Relaxed structures: In(101) on TaN-ended Ta2N(11−21) (ε-Fe2N structure)

The metal film is strained to fit the substrate, and the learned potential PET-MAD placed it. DFT then relaxed the substrate's upper half and the film's two nearest planes, with the rest of the film rigid.

The strained film alone (44 In atoms), relaxed in r2SCAN+rVV10:
44
Lattice="5.7922 7.0747 0 -8.6411 7.0747 0 0 0 29.8259" pbc="T T F"
In 2.57 7.021 14.983
In 5.503 6.819 15.55
In -4.796 11.254 15.849
In -4.088 8.269 15.91
In -1.925 2.736 16.014
In 0.602 9.118 16.014
In 0.725 4.845 16.129
In -4.183 5.083 16.224
In -1.468 6.873 16.318
In -7.066 8.977 16.281
In -1.555 11.341 16.301
In 3.435 7.04 18.087
In -1.584 9.055 18.722
In 2.121 3.755 18.833
In -7.983 7.408 18.809
In -3.508 11.584 18.811
In -0.938 3.042 18.911
In -5.845 5.125 18.903
In -2.658 5.675 18.931
In 0.491 6.448 18.891
In -4.797 8.224 18.852
In 1.719 9.54 18.853
In -0.696 1.158 21.557
In -2.526 3.73 21.557
In 0.625 4.373 21.557
In 3.776 5.017 21.557
In -4.356 6.303 21.557
In -1.205 6.946 21.557
In 1.946 7.589 21.557
In -6.186 8.876 21.557
In -3.035 9.519 21.557
In 0.116 10.162 21.557
In -1.714 12.735 21.557
In 0.65 2.319 24.257
In -4.331 4.249 24.257
In -1.18 4.892 24.257
In 1.971 5.535 24.257
In -6.161 6.821 24.257
In -3.01 7.464 24.257
In 0.141 8.107 24.257
In 3.292 8.751 24.257
In -4.84 10.037 24.257
In -1.689 10.68 24.257
In -3.519 13.253 24.257

The substrate's slab alone (24 N and 48 Ta atoms), relaxed in r2SCAN+rVV10:
72
Lattice="5.7922 7.0747 0 -8.6411 7.0747 0 0 0 29.8259" pbc="T T F"
N -0.984 2.823 5.509
N -4.52 5.732 5.5
N 2.696 5.732 5.5
N -2.408 9.898 5.509
N -8.105 6.657 6.272
N -0.888 6.657 6.272
Ta -5.987 6.898 6.319
Ta 1.23 6.898 6.319
N -6.213 9.068 6.25
N 1.003 9.068 6.25
Ta -2.623 2.221 6.433
Ta -0.627 4.531 6.443
Ta -4.047 9.295 6.433
Ta -2.051 11.605 6.443
Ta 0.334 1.699 6.528
Ta -1.09 8.774 6.528
Ta -4.964 4.109 6.603
Ta 2.252 4.109 6.603
Ta -3.001 6.407 6.634
Ta 4.216 6.407 6.634
N -4.47 7.588 7.636
N 2.747 7.588 7.636
Ta -2.651 4.19 8.512
Ta -4.075 11.264 8.512
Ta -7.961 6.535 8.568
Ta -0.744 6.535 8.568
Ta -6.012 8.873 8.577
Ta 1.205 8.873 8.577
N -4.78 3.913 8.749
N 2.437 3.913 8.749
Ta -1.609 1.317 8.951
Ta 0.323 3.675 8.95
Ta -4.964 6.033 8.95
Ta 2.253 6.033 8.95
Ta -3.033 8.392 8.951
Ta -1.102 10.75 8.95
N -1.153 4.922 9.908
N -6.454 7.276 9.928
N 0.763 7.276 9.928
N -2.577 11.997 9.908
Ta 0.675 1.395 10.906
Ta 2.633 3.751 10.879
Ta -2.673 6.091 10.891
Ta 4.543 6.091 10.891
Ta -0.75 8.47 10.906
Ta 1.209 10.826 10.879
N -2.852 8.239 11.14
N 4.365 8.239 11.14
Ta -1.585 3.309 11.243
Ta -3.009 10.384 11.243
Ta -6.898 5.657 11.28
Ta 0.319 5.657 11.28
Ta -4.96 8.012 11.299
Ta 2.257 8.012 11.299
N -6.503 9.257 12.267
N 0.714 9.257 12.267
Ta -1.211 1.037 13.228
Ta 0.633 3.441 13.152
Ta -4.637 5.772 13.17
Ta 2.58 5.772 13.17
Ta -2.635 8.112 13.228
Ta -0.792 10.515 13.152
Ta -3.519 3.02 13.405
Ta -1.685 5.314 13.442
Ta -7.032 7.608 13.445
Ta 0.184 7.608 13.445
Ta -4.943 10.094 13.405
Ta -3.109 12.389 13.442
N -1.446 3.152 13.603
N 0.453 5.519 13.586
N -2.87 10.227 13.603
N -0.971 12.593 13.586

The strained film alone (44 In atoms), relaxed in r2SCAN+rVV10:
44
Lattice="5.7922 7.0747 0 -8.6411 7.0747 0 0 0 29.8259" pbc="T T F"
In -1.736 2.424 15.713
In 1.414 3.068 15.713
In -3.566 4.997 15.713
In -0.416 5.64 15.713
In 2.735 6.283 15.713
In -5.397 7.57 15.713
In -2.246 8.213 15.713
In 0.905 8.856 15.713
In -4.076 10.785 15.713
In -0.925 11.429 15.713
In -2.755 14.001 15.713
In -3.426 3.078 18.44
In -0.275 3.721 18.44
In 2.876 4.364 18.44
In -5.256 5.65 18.44
In -2.105 6.293 18.439
In 1.045 6.937 18.44
In 4.196 7.58 18.44
In -7.086 8.223 18.44
In -3.935 8.866 18.44
In -0.785 9.509 18.44
In -2.615 12.082 18.44
In -0.204 1.557 21.191
In -2.034 4.13 21.191
In 1.117 4.773 21.191
In 4.267 5.416 21.191
In -7.015 6.059 21.191
In -3.864 6.703 21.191
In -0.713 7.346 21.191
In 2.437 7.989 21.191
In -5.694 9.275 21.191
In -2.544 9.918 21.191
In 0.607 10.562 21.191
In -2.009 2.076 23.89
In 1.142 2.719 23.89
In -3.839 4.648 23.89
In -0.688 5.291 23.89
In 2.462 5.935 23.89
In -5.669 7.221 23.89
In -2.519 7.864 23.89
In 0.632 8.507 23.89
In -4.349 10.437 23.89
In -1.198 11.08 23.89
In -3.028 13.652 23.89
